Relaxed structures: Fm-3m Pt(110) on P-43m Cu3TaTe4(110)

9 cells of Pt(110) on 2 of Cu3TaTe4(110), with [1-1-4] along [1-10]; the film is strained by +0.1% and +0.1% in the plane and +0.2% along its normal. The learned potential PET-MAD placed the film on the substrate, for up to three pairs of terminations. DFT then relaxed up to 6 Å on each side of the interface, with the rest of the substrate held and the rest of the film rigid, and the same atoms of each slab alone.

The strained slab of Fm-3m Pt(110) alone (Pt81), relaxed in r2SCAN+rVV10:
81
Lattice="0 8.3542 0 -11.8146 0 0 0 0 24" pbc="T T F"
Pt -8.999 0.718 6.607
Pt -11.624 1.646 6.607
Pt -2.435 2.575 6.607
Pt -5.061 3.503 6.607
Pt -7.686 4.431 6.607
Pt -10.312 5.36 6.607
Pt -1.123 6.288 6.607
Pt -3.748 7.216 6.607
Pt -6.373 8.144 6.607
Pt -1.779 0.254 7.769
Pt -4.405 1.182 7.769
Pt -7.03 2.11 7.769
Pt -9.656 3.038 7.769
Pt -0.466 3.967 7.769
Pt -3.092 4.895 7.769
Pt -5.717 5.823 7.769
Pt -8.343 6.751 7.769
Pt -10.968 7.68 7.77
Pt -9 0.716 9.277
Pt -11.626 1.645 9.277
Pt -2.437 2.573 9.277
Pt -5.062 3.501 9.277
Pt -7.688 4.429 9.277
Pt -10.313 5.357 9.277
Pt -1.124 6.286 9.277
Pt -3.75 7.214 9.277
Pt -6.375 8.142 9.277
Pt -1.781 0.252 10.609
Pt -4.406 1.18 10.609
Pt -7.032 2.108 10.609
Pt -9.657 3.037 10.609
Pt -0.468 3.965 10.609
Pt -3.094 4.893 10.609
Pt -5.719 5.821 10.609
Pt -8.345 6.749 10.609
Pt -10.97 7.678 10.609
Pt -9.001 0.716 12.008
Pt -11.627 1.644 12.008
Pt -2.438 2.572 12.008
Pt -5.063 3.501 12.008
Pt -7.689 4.429 12.008
Pt -10.314 5.357 12.008
Pt -1.125 6.285 12.008
Pt -3.75 7.214 12.008
Pt -6.376 8.142 12.008
Pt -1.779 0.253 13.37
Pt -4.405 1.181 13.37
Pt -7.03 2.109 13.37
Pt -9.656 3.037 13.37
Pt -0.467 3.966 13.37
Pt -3.092 4.894 13.37
Pt -5.718 5.822 13.37
Pt -8.343 6.75 13.37
Pt -10.969 7.679 13.37
Pt -8.997 0.719 14.754
Pt -11.623 1.647 14.754
Pt -2.433 2.575 14.754
Pt -5.059 3.503 14.754
Pt -7.684 4.432 14.754
Pt -10.31 5.36 14.754
Pt -1.121 6.288 14.754
Pt -3.746 7.216 14.754
Pt -6.372 8.145 14.754
Pt -1.774 0.256 16.253
Pt -4.4 1.184 16.253
Pt -7.025 2.112 16.253
Pt -9.651 3.041 16.253
Pt -0.462 3.969 16.253
Pt -3.087 4.897 16.253
Pt -5.713 5.825 16.253
Pt -8.338 6.754 16.253
Pt -10.963 7.682 16.253
Pt -8.991 0.72 17.43
Pt -11.616 1.648 17.43
Pt -2.427 2.576 17.43
Pt -5.053 3.505 17.43
Pt -7.678 4.433 17.43
Pt -10.304 5.361 17.43
Pt -1.115 6.289 17.43
Pt -3.74 7.218 17.43
Pt -6.365 8.146 17.43
